Relaxed structures from a DFT study of interstitial He at the inversion domain boundary of the type IDB* on (10-10) in ZnO (P63mc)

They can include metastable forms and reference structures, such as a clean host or a free molecule. Learned potentials proposed many of the starting structures, and made any amorphous part.

A guest at one site (HeO144Zn144), relaxed in r2SCAN:
289
Lattice="9.7068 0 0 0 10.4233 0 0 0 33.7427" pbc="T T T"
O 0.001 3.206 0.865
O 3.242 3.206 0.864
O 6.467 3.206 0.864
Zn 0.001 5.184 0.867
Zn 3.243 5.184 0.867
Zn 6.466 5.184 0.867
O 0.001 8.417 0.869
O 3.24 8.418 0.868
O 6.469 8.418 0.868
Zn 0.001 10.395 0.87
Zn 3.24 10.395 0.87
Zn 6.469 10.395 0.87
O 1.621 0.599 1.799
O 4.855 0.6 1.808
O 8.088 0.599 1.799
Zn 1.623 2.577 1.789
Zn 4.854 2.579 1.806
Zn 8.086 2.576 1.789
O 1.623 5.813 1.792
O 4.855 5.811 1.811
O 8.087 5.813 1.792
Zn 1.621 7.79 1.797
Zn 4.854 7.79 1.806
Zn 8.088 7.79 1.797
O 1.627 3.206 3.654
O 4.855 3.207 3.674
O 8.082 3.206 3.654
Zn 1.631 5.183 3.658
Zn 4.855 5.186 3.684
Zn 8.078 5.183 3.658
O 1.627 8.419 3.665
O 4.855 8.418 3.674
O 8.082 8.419 3.665
Zn 1.627 10.397 3.669
Zn 4.855 10.398 3.679
Zn 8.083 10.397 3.669
O 0.001 0.587 4.593
O 3.237 0.602 4.61
O 6.473 0.603 4.61
Zn 0.001 2.562 4.559
Zn 3.235 2.579 4.601
Zn 6.474 2.579 4.601
O 0.001 5.827 4.558
O 3.234 5.81 4.613
O 6.475 5.809 4.613
Zn 0.001 7.803 4.582
Zn 3.237 7.785 4.602
Zn 6.472 7.785 4.602
O 0.001 3.202 6.407
Zn 0.001 5.215 6.409
O 3.231 3.214 6.473
O 6.479 3.214 6.473
Zn 3.225 5.198 6.499
Zn 6.484 5.198 6.499
O 0.002 8.424 6.458
O 3.238 8.425 6.472
O 6.471 8.425 6.471
Zn 0.002 10.403 6.474
Zn 3.24 10.405 6.488
Zn 6.47 10.405 6.488
O 1.616 0.577 7.399
O 4.855 0.592 7.399
O 8.094 0.575 7.4
Zn 1.608 2.595 7.365
Zn 4.855 2.623 7.382
Zn 8.102 2.593 7.365
O 1.602 5.806 7.399
O 4.855 5.793 7.4
O 8.107 5.808 7.398
Zn 1.616 7.828 7.381
Zn 4.855 7.822 7.384
Zn 8.094 7.83 7.38
He -0.001 4.23 8.376
Zn 1.617 0.632 9.372
Zn 4.856 0.638 9.368
Zn 8.095 0.63 9.372
O 1.603 2.655 9.353
O 4.856 2.667 9.353
O 8.108 2.652 9.354
Zn 4.856 5.836 9.37
Zn 1.609 5.865 9.388
Zn 8.102 5.867 9.388
O 1.617 7.882 9.353
O 4.856 7.867 9.353
O 8.095 7.885 9.353
O 0.003 0.036 10.295
O 3.239 0.035 10.281
O 6.472 0.034 10.282
Zn 0.002 3.245 10.343
Zn 3.226 3.261 10.254
Zn 6.485 3.262 10.254
O 3.232 5.245 10.28
O 6.48 5.246 10.279
O 0.002 5.257 10.345
Zn 0.003 8.48 10.278
Zn 3.241 8.478 10.264
Zn 6.471 8.478 10.264
O 3.236 2.65 12.14
O 6.477 2.65 12.14
O 3.239 7.857 12.143
O 6.474 7.857 12.143
Zn 0.003 0.656 12.171
Zn 3.239 0.674 12.151
Zn 6.473 0.675 12.151
O 0.003 2.633 12.194
Zn 0.003 5.897 12.194
Zn 3.237 5.881 12.152
Zn 6.475 5.88 12.152
O 0.003 7.873 12.16
O 1.629 0.04 13.088
O 4.856 0.041 13.078
O 8.084 0.04 13.088
Zn 1.633 3.276 13.095
Zn 4.856 3.273 13.069
Zn 8.08 3.276 13.095
O 1.629 5.253 13.098
O 4.856 5.252 13.079
O 8.084 5.253 13.098
Zn 1.629 8.486 13.084
Zn 4.857 8.485 13.074
Zn 8.084 8.486 13.084
Zn 4.856 0.669 14.947
O 4.857 2.648 14.942
Zn 4.856 5.88 14.947
O 4.857 7.859 14.944
Zn 1.623 0.669 14.956
Zn 8.09 0.669 14.956
O 1.624 2.646 14.961
O 8.088 2.646 14.961
Zn 1.625 5.882 14.964
Zn 8.088 5.882 14.964
O 1.623 7.86 14.954
O 8.09 7.86 14.954
O 0.003 0.041 15.884
O 3.242 0.041 15.885
O 6.471 0.041 15.885
Zn 0.003 3.274 15.886
Zn 3.245 3.275 15.886
Zn 6.468 3.275 15.886
O 0.003 5.253 15.888
O 3.244 5.252 15.889
O 6.469 5.252 15.889
Zn 0.003 8.487 15.883
Zn 3.242 8.486 15.883
Zn 6.471 8.486 15.883
Zn 0.003 0.668 17.753
Zn 3.24 0.668 17.753
Zn 6.473 0.668 17.753
O 0.003 2.646 17.753
O 3.241 2.646 17.753
O 6.472 2.646 17.753
Zn 0.003 5.88 17.756
Zn 3.241 5.88 17.756
Zn 6.472 5.88 17.756
O 0.003 7.858 17.751
O 3.24 7.858 17.751
O 6.473 7.858 17.751
O 1.621 0.04 18.684
O 4.856 0.04 18.687
O 8.092 0.04 18.684
Zn 1.622 3.274 18.682
Zn 4.856 3.274 18.686
Zn 8.091 3.274 18.682
O 1.622 5.252 18.686
O 4.856 5.252 18.689
O 8.091 5.252 18.686
Zn 1.621 8.486 18.682
Zn 4.856 8.486 18.684
Zn 8.092 8.486 18.682
O 1.62 7.856 20.55
O 8.091 7.856 20.55
Zn 1.62 0.666 20.554
Zn 4.856 0.666 20.556
Zn 8.091 0.666 20.554
O 1.621 2.644 20.55
O 4.856 2.644 20.553
O 8.091 2.644 20.55
Zn 1.621 5.878 20.555
Zn 4.856 5.878 20.558
Zn 8.091 5.878 20.555
O 4.856 7.856 20.552
O 0.003 0.039 21.483
O 3.238 0.039 21.484
O 6.474 0.039 21.484
Zn 0.003 3.276 21.475
Zn 3.238 3.276 21.477
Zn 6.474 3.276 21.477
O 0.003 5.25 21.484
O 3.238 5.25 21.485
O 6.474 5.25 21.485
Zn 0.003 8.488 21.475
Zn 3.238 8.488 21.476
Zn 6.474 8.488 21.476
O 0.002 2.637 23.344
O 3.237 2.637 23.346
O 6.474 2.637 23.346
O 0.002 7.848 23.344
O 3.237 7.849 23.346
O 6.473 7.848 23.346
Zn 0.002 0.656 23.361
Zn 3.237 0.656 23.363
Zn 6.474 0.656 23.363
Zn 0.002 5.868 23.362
Zn 3.237 5.868 23.363
Zn 6.474 5.868 23.363
O 1.619 0.053 24.272
O 4.855 0.053 24.272
O 8.092 0.053 24.272
Zn 1.619 3.235 24.256
Zn 4.855 3.235 24.256
Zn 8.092 3.235 24.256
O 1.619 5.264 24.272
O 4.855 5.264 24.272
O 8.092 5.264 24.272
Zn 1.619 8.447 24.256
Zn 4.855 8.447 24.256
Zn 8.092 8.447 24.257
Zn 1.619 0.01 26.24
Zn 4.855 0.01 26.24
Zn 8.091 0.01 26.24
O 1.619 3.193 26.224
O 4.855 3.193 26.224
O 8.091 3.193 26.224
Zn 1.619 5.222 26.24
Zn 4.855 5.222 26.24
Zn 8.091 5.222 26.24
O 1.619 8.404 26.224
O 4.855 8.404 26.224
O 8.091 8.404 26.224
Zn 0.001 2.589 27.134
Zn 3.237 2.589 27.133
Zn 6.473 2.589 27.133
O 3.237 5.82 27.15
O 6.473 5.82 27.15
Zn 0.001 7.801 27.135
Zn 3.237 7.801 27.134
Zn 6.473 7.801 27.134
O 0.001 0.609 27.152
O 3.237 0.608 27.15
O 6.473 0.608 27.15
O 0.001 5.82 27.152
O 0.001 3.207 29.012
O 3.236 3.207 29.011
O 6.473 3.207 29.011
Zn 0.001 5.181 29.021
Zn 3.236 5.181 29.019
Zn 6.473 5.181 29.019
O 0.001 8.418 29.013
O 3.236 8.418 29.012
O 6.473 8.418 29.012
Zn 0.001 10.393 29.021
Zn 3.236 10.393 29.02
Zn 6.473 10.393 29.02
O 1.619 0.601 29.946
O 4.855 0.601 29.944
O 8.09 0.601 29.946
Zn 1.619 2.58 29.941
Zn 4.854 2.579 29.938
Zn 8.09 2.58 29.941
O 1.619 5.813 29.945
O 4.855 5.813 29.943
O 8.09 5.813 29.945
Zn 1.619 7.792 29.942
Zn 4.854 7.792 29.94
Zn 8.09 7.792 29.942
O 1.62 3.206 31.81
O 4.854 3.206 31.806
O 8.089 3.206 31.81
Zn 1.62 5.184 31.814
Zn 4.854 5.184 31.81
Zn 8.089 5.184 31.814
O 1.619 8.418 31.812
O 4.854 8.418 31.809
O 8.09 8.418 31.812
Zn 1.619 10.395 31.814
Zn 4.855 10.395 31.812
Zn 8.09 10.395 31.814
O 0.001 0.6 32.745
O 3.238 0.6 32.745
O 6.471 0.6 32.745
Zn 0.001 2.578 32.74
Zn 3.239 2.578 32.74
Zn 6.47 2.578 32.74
O 0.001 5.812 32.742
O 3.239 5.812 32.743
O 6.47 5.812 32.743
Zn 0.001 7.79 32.743
Zn 3.238 7.79 32.743
Zn 6.471 7.79 32.743

A guest at one site (HeO144Zn144), relaxed in r2SCAN:
289
Lattice="9.7068 0 0 0 10.4233 0 0 0 33.7427" pbc="T T T"
O 0 3.209 0.872
O 3.23 3.209 0.87
O 6.477 3.209 0.87
Zn 0 5.187 0.874
Zn 3.233 5.187 0.873
Zn 6.475 5.187 0.873
O 0 8.42 0.871
O 3.233 8.42 0.87
O 6.475 8.42 0.87
Zn 0 10.399 0.874
Zn 3.231 10.398 0.871
Zn 6.476 10.398 0.871
O 1.616 0.602 1.809
O 4.854 0.603 1.793
O 8.091 0.602 1.809
Zn 1.615 2.581 1.809
Zn 4.854 2.58 1.79
Zn 8.093 2.581 1.809
O 1.617 5.814 1.809
O 4.854 5.814 1.799
O 8.091 5.814 1.809
Zn 1.616 7.792 1.806
Zn 4.854 7.791 1.795
Zn 8.091 7.792 1.806
O 1.612 3.207 3.679
O 4.854 3.21 3.656
O 8.096 3.207 3.679
Zn 1.614 5.186 3.679
Zn 4.854 5.187 3.668
Zn 8.094 5.186 3.679
O 1.614 8.421 3.674
O 4.854 8.419 3.664
O 8.094 8.421 3.674
Zn 1.613 10.4 3.68
Zn 4.854 10.397 3.659
Zn 8.095 10.4 3.68
O 0 0.602 4.621
O 3.241 0.601 4.595
O 6.466 0.601 4.594
Zn 0 2.579 4.626
Zn 3.241 2.575 4.583
Zn 6.467 2.574 4.583
O 0 5.81 4.619
O 3.237 5.815 4.599
O 6.471 5.815 4.599
Zn 0 7.786 4.609
Zn 3.236 7.789 4.59
Zn 6.471 7.788 4.59
O 3.261 3.231 6.446
O 6.447 3.231 6.446
O 0 3.198 6.504
Zn 0 5.18 6.498
Zn 3.24 5.212 6.479
Zn 6.468 5.212 6.479
O 0 8.43 6.478
O 3.24 8.414 6.463
O 6.468 8.414 6.462
Zn 0.001 10.41 6.502
Zn 3.251 10.395 6.468
Zn 6.457 10.395 6.468
O 1.659 0.577 7.39
O 4.854 0.588 7.399
O 8.049 0.576 7.39
Zn 1.68 2.634 7.377
Zn 4.854 2.616 7.388
Zn 8.028 2.633 7.377
O 1.621 5.797 7.4
O 4.854 5.799 7.403
O 8.087 5.797 7.4
Zn 1.621 7.829 7.384
Zn 4.854 7.826 7.384
Zn 8.086 7.829 7.384
He 0 1.623 8.377
Zn 1.68 0.613 9.377
Zn 4.854 0.63 9.366
Zn 8.028 0.612 9.377
O 1.659 2.67 9.364
O 4.854 2.658 9.354
O 8.049 2.67 9.363
Zn 1.621 5.84 9.369
Zn 4.854 5.843 9.369
Zn 8.086 5.84 9.369
O 1.621 7.873 9.353
O 4.854 7.871 9.351
O 8.087 7.873 9.353
O 0 0.048 10.249
O 3.261 0.016 10.307
O 6.447 0.015 10.307
Zn 0 3.259 10.251
Zn 3.251 3.275 10.285
Zn 6.457 3.275 10.285
O 0 5.24 10.276
O 3.24 5.256 10.291
O 6.468 5.256 10.291
Zn 0 8.489 10.256
Zn 3.24 8.457 10.275
Zn 6.468 8.457 10.275
Zn 0 0.667 12.128
O 0 2.644 12.133
Zn 0 5.883 12.145
O 0 7.859 12.134
Zn 3.241 0.672 12.17
Zn 6.467 0.672 12.17
O 3.241 2.645 12.159
O 6.466 2.645 12.159
Zn 3.236 5.881 12.164
Zn 6.471 5.881 12.164
O 3.237 7.855 12.155
O 6.471 7.855 12.155
O 1.612 0.04 13.075
O 4.854 0.036 13.097
O 8.096 0.04 13.075
Zn 1.613 3.269 13.073
Zn 4.854 3.273 13.094
Zn 8.095 3.269 13.073
O 1.614 5.249 13.079
O 8.094 5.249 13.079
O 4.854 5.25 13.09
Zn 1.614 8.484 13.075
Zn 4.854 8.482 13.085
Zn 8.093 8.484 13.074
Zn 1.615 0.666 14.945
Zn 8.093 0.666 14.945
O 1.616 2.644 14.944
O 8.091 2.644 14.944
Zn 1.616 5.877 14.948
Zn 8.091 5.877 14.948
O 1.617 7.856 14.944
O 8.091 7.856 14.944
Zn 4.854 0.666 14.963
O 4.854 2.643 14.96
Zn 4.854 5.878 14.958
O 4.854 7.855 14.954
O 0 0.037 15.881
O 3.23 0.038 15.883
O 6.477 0.038 15.883
Zn 0 3.271 15.88
Zn 3.231 3.271 15.882
Zn 6.476 3.271 15.882
O 0 5.249 15.882
O 3.233 5.25 15.883
O 6.475 5.25 15.883
Zn 0 8.483 15.88
Zn 3.233 8.483 15.881
Zn 6.475 8.483 15.881
Zn 0 0.665 17.749
O 0 2.643 17.748
O 0 7.855 17.748
O 3.235 7.855 17.749
O 6.472 7.855 17.749
Zn 3.234 0.665 17.751
Zn 6.474 0.665 17.751
O 3.234 2.643 17.75
O 6.473 2.643 17.75
Zn 0 5.876 17.75
Zn 3.235 5.877 17.751
Zn 6.473 5.877 17.751
O 1.617 0.037 18.684
O 4.854 0.038 18.681
O 8.09 0.037 18.684
Zn 1.617 3.271 18.682
Zn 4.854 3.271 18.679
Zn 8.09 3.271 18.682
O 1.617 5.249 18.684
O 4.854 5.249 18.682
O 8.09 5.249 18.684
Zn 1.617 8.483 18.681
Zn 4.854 8.483 18.679
Zn 8.09 8.483 18.681
O 1.618 2.642 20.55
O 4.854 2.642 20.548
O 8.09 2.642 20.55
O 1.618 7.854 20.549
O 4.854 7.854 20.547
O 8.089 7.854 20.549
Zn 1.618 0.664 20.553
Zn 4.854 0.664 20.551
Zn 8.09 0.664 20.553
Zn 1.618 5.875 20.553
Zn 4.854 5.875 20.552
Zn 8.089 5.875 20.553
O 0 0.037 21.484
O 3.236 0.037 21.482
O 6.471 0.037 21.482
Zn 0 3.274 21.476
Zn 3.236 3.274 21.474
Zn 6.471 3.274 21.474
O 0 5.249 21.484
O 3.236 5.249 21.483
O 6.471 5.249 21.483
Zn 0 8.486 21.475
Zn 3.236 8.486 21.474
Zn 6.471 8.486 21.474
O 0 2.636 23.346
O 3.236 2.636 23.344
O 6.471 2.636 23.344
O 0 7.848 23.345
O 3.236 7.848 23.344
O 6.471 7.848 23.344
Zn 0 0.656 23.362
Zn 3.236 0.655 23.36
Zn 6.471 0.655 23.36
Zn 0 5.867 23.362
Zn 3.236 5.867 23.361
Zn 6.471 5.867 23.361
O 1.618 0.052 24.271
O 4.854 0.052 24.271
O 8.089 0.052 24.271
Zn 1.618 3.235 24.256
Zn 4.854 3.235 24.256
Zn 8.089 3.235 24.257
O 1.618 5.264 24.272
O 4.854 5.264 24.272
O 8.089 5.264 24.272
Zn 1.618 8.447 24.256
Zn 4.854 8.447 24.256
Zn 8.089 8.447 24.256
Zn 1.618 0.011 26.239
Zn 4.854 0.011 26.239
Zn 8.089 0.011 26.239
O 1.618 3.194 26.225
O 4.854 3.194 26.225
O 8.089 3.194 26.225
Zn 1.618 5.223 26.24
Zn 4.854 5.223 26.24
Zn 8.089 5.223 26.24
O 1.618 8.405 26.224
O 4.854 8.405 26.224
O 8.089 8.405 26.224
Zn 0 2.59 27.134
Zn 3.236 2.59 27.136
Zn 6.471 2.59 27.136
Zn 0 7.802 27.134
Zn 3.236 7.802 27.135
Zn 6.471 7.802 27.135
O 0 0.61 27.15
O 3.236 0.61 27.152
O 6.471 0.61 27.152
O 0 5.821 27.151
O 3.236 5.821 27.152
O 6.471 5.821 27.152
O 0 3.209 29.012
O 3.236 3.209 29.014
O 6.471 3.209 29.014
Zn 0 5.184 29.021
Zn 3.236 5.184 29.022
Zn 6.471 5.184 29.022
O 0 8.42 29.012
O 3.236 8.42 29.013
O 6.471 8.421 29.013
Zn 0 10.395 29.02
Zn 3.236 10.395 29.022
Zn 6.471 10.395 29.022
O 1.618 0.604 29.946
O 4.854 0.604 29.948
O 8.09 0.604 29.946
Zn 1.618 2.582 29.943
Zn 4.854 2.583 29.945
Zn 8.09 2.582 29.943
O 1.618 5.815 29.947
O 4.854 5.815 29.948
O 8.089 5.815 29.947
Zn 1.618 7.794 29.943
Zn 4.854 7.794 29.944
Zn 8.089 7.794 29.943
O 1.617 3.209 31.812
O 4.854 3.209 31.815
O 8.091 3.209 31.812
Zn 1.617 5.187 31.815
Zn 4.854 5.187 31.817
Zn 8.09 5.187 31.815
O 1.617 8.421 31.812
O 4.854 8.421 31.814
O 8.09 8.421 31.812
Zn 1.617 10.398 31.814
Zn 4.854 10.399 31.817
Zn 8.09 10.398 31.814
O 0 0.603 32.748
O 3.234 0.603 32.746
O 6.473 0.603 32.746
Zn 0 2.582 32.747
Zn 3.234 2.581 32.745
Zn 6.474 2.581 32.745
O 0 5.815 32.748
O 3.235 5.815 32.747
O 6.473 5.815 32.747
Zn 0 7.793 32.746
Zn 3.235 7.793 32.745
Zn 6.473 7.793 32.745

A guest at one site (HeO144Zn144), relaxed in r2SCAN:
289
Lattice="9.7068 0 0 0 10.4233 0 0 0 33.7427" pbc="T T T"
O 0 3.202 0.831
Zn 0 5.217 0.8
O 3.236 3.212 0.872
O 6.47 3.212 0.872
Zn 3.232 5.192 0.875
Zn 6.476 5.192 0.876
O 0 8.42 0.868
O 3.236 8.423 0.872
O 6.472 8.423 0.872
Zn 0 10.402 0.871
Zn 3.235 10.402 0.875
Zn 6.472 10.402 0.875
O 1.616 0.606 1.809
O 4.854 0.608 1.808
O 8.091 0.606 1.809
Zn 1.619 2.584 1.804
Zn 4.853 2.587 1.809
Zn 8.087 2.584 1.804
O 1.615 5.811 1.809
O 4.854 5.814 1.812
O 8.092 5.812 1.809
Zn 1.618 7.788 1.805
Zn 4.854 7.793 1.804
Zn 8.09 7.788 1.805
He 0 4.304 2.738
O 1.65 3.201 3.695
O 4.853 3.209 3.68
O 8.057 3.202 3.695
Zn 1.676 5.215 3.714
Zn 4.853 5.184 3.679
Zn 8.031 5.216 3.714
O 1.619 8.42 3.676
O 4.854 8.425 3.67
O 8.088 8.419 3.676
Zn 1.618 10.401 3.679
Zn 4.853 10.402 3.675
Zn 8.089 10.401 3.68
O 0 0.604 4.61
O 3.239 0.589 4.618
O 6.468 0.589 4.618
Zn 0 2.579 4.605
Zn 3.246 2.563 4.617
Zn 6.46 2.563 4.618
O 0 5.81 4.609
O 3.264 5.835 4.639
O 6.443 5.834 4.64
Zn 0 7.783 4.602
Zn 3.241 7.812 4.611
Zn 6.466 7.811 4.611
O 0 3.216 6.475
O 3.24 3.215 6.485
O 6.467 3.214 6.485
Zn 0 5.199 6.486
Zn 3.241 5.194 6.511
Zn 6.466 5.193 6.512
O 0 8.427 6.473
O 3.237 8.428 6.485
O 6.47 8.428 6.485
Zn 0 10.408 6.489
Zn 3.236 10.408 6.5
Zn 6.47 10.408 6.5
O 1.616 0.589 7.404
O 4.853 0.587 7.411
O 8.091 0.588 7.404
Zn 1.616 2.618 7.389
Zn 4.853 2.616 7.401
Zn 8.09 2.618 7.389
O 1.616 5.798 7.406
O 4.853 5.799 7.422
O 8.091 5.798 7.406
Zn 1.615 7.827 7.389
Zn 4.853 7.826 7.398
Zn 8.091 7.827 7.389
Zn 1.617 0.63 9.372
Zn 4.853 0.626 9.379
Zn 8.09 0.63 9.372
O 1.617 2.659 9.358
O 4.853 2.655 9.367
O 8.089 2.659 9.358
Zn 1.617 5.84 9.374
Zn 4.853 5.843 9.388
Zn 8.09 5.84 9.374
O 1.617 7.869 9.358
O 4.853 7.872 9.365
O 8.09 7.869 9.358
O 0 0.03 10.285
O 3.233 0.03 10.287
O 6.474 0.03 10.287
Zn 0 3.261 10.269
Zn 3.233 3.26 10.272
Zn 6.473 3.26 10.272
O 0 5.241 10.287
O 3.232 5.241 10.289
O 6.474 5.241 10.289
Zn 0 8.473 10.269
Zn 3.233 8.473 10.271
Zn 6.474 8.473 10.271
O 0 2.641 12.147
O 3.235 2.642 12.149
O 6.472 2.642 12.149
O 0 7.854 12.147
O 3.235 7.853 12.149
O 6.472 7.853 12.149
Zn 0 0.667 12.155
Zn 3.235 0.667 12.156
Zn 6.472 0.667 12.157
Zn 0 5.879 12.156
Zn 3.234 5.879 12.159
Zn 6.473 5.879 12.159
O 1.617 0.035 13.081
O 4.853 0.035 13.081
O 8.09 0.035 13.081
Zn 1.617 3.268 13.078
Zn 4.853 3.268 13.078
Zn 8.09 3.268 13.078
O 1.617 5.246 13.083
O 4.853 5.247 13.082
O 8.09 5.246 13.083
Zn 1.617 8.48 13.078
Zn 4.853 8.48 13.077
Zn 8.09 8.48 13.078
Zn 1.618 0.663 14.949
Zn 4.853 0.663 14.949
Zn 8.089 0.663 14.949
O 1.618 2.641 14.947
O 4.853 2.641 14.947
O 8.089 2.641 14.947
Zn 4.853 5.875 14.95
O 1.618 7.853 14.947
O 4.853 7.853 14.947
O 8.089 7.853 14.947
Zn 1.617 5.875 14.95
Zn 8.089 5.875 14.95
O 0 0.035 15.881
O 3.236 0.035 15.88
O 6.471 0.035 15.88
Zn 0 3.269 15.879
Zn 3.236 3.269 15.879
Zn 6.471 3.269 15.879
O 0 5.247 15.882
O 3.236 5.247 15.881
O 6.471 5.247 15.881
Zn 0 8.48 15.879
Zn 3.236 8.48 15.879
Zn 6.471 8.48 15.878
Zn 0 0.663 17.748
Zn 3.236 0.663 17.748
Zn 6.471 0.663 17.748
O 0 2.641 17.747
O 3.236 2.641 17.746
O 6.471 2.641 17.746
Zn 0 5.875 17.749
Zn 3.236 5.875 17.748
Zn 6.471 5.875 17.748
O 0 7.853 17.747
O 3.236 7.853 17.746
O 6.471 7.853 17.746
O 1.618 0.036 18.68
O 4.854 0.036 18.68
O 8.089 0.036 18.68
Zn 1.618 3.269 18.677
Zn 4.854 3.269 18.677
Zn 8.089 3.269 18.677
O 1.618 5.247 18.68
O 4.854 5.247 18.68
O 8.089 5.247 18.68
Zn 1.618 8.481 18.678
Zn 4.854 8.481 18.677
Zn 8.089 8.481 18.678
Zn 1.618 0.663 20.549
Zn 4.854 0.663 20.549
Zn 8.089 0.663 20.549
O 1.618 2.641 20.546
O 4.854 2.641 20.546
O 8.089 2.641 20.546
Zn 1.618 5.875 20.549
Zn 4.854 5.875 20.549
Zn 8.089 5.875 20.549
O 1.618 7.853 20.546
O 4.854 7.853 20.546
O 8.089 7.853 20.546
O 0 0.037 21.48
O 3.236 0.037 21.479
O 6.472 0.037 21.479
Zn 0 3.274 21.471
Zn 3.236 3.274 21.47
Zn 6.472 3.274 21.47
O 0 5.248 21.479
O 3.236 5.248 21.478
O 6.472 5.248 21.478
Zn 0 8.485 21.471
Zn 3.236 8.485 21.471
Zn 6.472 8.485 21.471
O 0 2.636 23.341
O 3.235 2.636 23.34
O 6.472 2.636 23.34
O 0 7.848 23.341
O 3.236 7.848 23.341
O 6.472 7.848 23.341
Zn 0 0.656 23.357
Zn 3.236 0.656 23.357
Zn 6.472 0.656 23.357
Zn 0 5.868 23.357
Zn 3.235 5.868 23.356
Zn 6.472 5.868 23.356
Zn 4.854 3.235 24.249
O 1.618 0.053 24.268
O 4.854 0.053 24.266
O 8.089 0.053 24.268
Zn 1.618 3.236 24.251
Zn 8.089 3.236 24.251
O 1.618 5.265 24.266
O 4.854 5.264 24.264
O 8.089 5.264 24.266
Zn 1.618 8.448 24.253
Zn 4.854 8.447 24.251
Zn 8.089 8.448 24.253
Zn 1.618 0.012 26.236
Zn 4.854 0.012 26.234
Zn 8.089 0.012 26.236
O 1.619 3.195 26.219
O 4.854 3.194 26.217
O 8.089 3.195 26.219
Zn 1.619 5.224 26.234
Zn 4.854 5.224 26.231
Zn 8.089 5.224 26.234
O 1.618 8.407 26.221
O 4.854 8.407 26.219
O 8.089 8.406 26.221
O 0 0.611 27.147
O 3.237 0.611 27.147
O 6.471 0.611 27.147
Zn 0 2.591 27.128
Zn 3.237 2.591 27.128
Zn 6.47 2.591 27.128
O 0 5.823 27.143
O 3.237 5.823 27.143
O 6.47 5.823 27.143
Zn 0 7.804 27.131
Zn 3.237 7.804 27.13
Zn 6.471 7.804 27.13
O 0 3.211 29.006
O 3.239 3.211 29.006
O 6.468 3.211 29.006
Zn 0.001 5.186 29.013
Zn 3.24 5.185 29.012
Zn 6.467 5.185 29.012
O 0.001 8.422 29.009
O 3.238 8.423 29.008
O 6.469 8.423 29.008
Zn 0 10.397 29.017
Zn 3.238 10.397 29.017
Zn 6.47 10.397 29.017
O 1.619 0.606 29.941
O 4.854 0.605 29.947
O 8.088 0.606 29.941
Zn 1.62 2.584 29.933
Zn 4.854 2.584 29.942
Zn 8.087 2.584 29.933
O 1.621 5.818 29.933
O 4.854 5.818 29.945
O 8.087 5.818 29.933
Zn 1.62 7.797 29.937
Zn 4.854 7.797 29.943
Zn 8.088 7.797 29.937
O 1.622 3.21 31.801
O 4.854 3.212 31.811
O 8.085 3.21 31.801
Zn 1.629 5.187 31.797
Zn 4.854 5.189 31.815
Zn 8.079 5.187 31.797
O 1.625 8.425 31.805
O 4.854 8.423 31.812
O 8.083 8.424 31.805
Zn 1.624 10.402 31.809
Zn 4.854 10.402 31.816
Zn 8.084 10.402 31.809
O 0 0.592 32.739
O 3.236 0.607 32.749
O 6.471 0.607 32.749
Zn 0 2.571 32.724
Zn 3.235 2.586 32.746
Zn 6.472 2.586 32.746
O 0.001 5.835 32.702
O 3.235 5.816 32.747
O 6.473 5.816 32.747
Zn 0.001 7.816 32.734
Zn 3.237 7.796 32.747
Zn 6.471 7.796 32.747
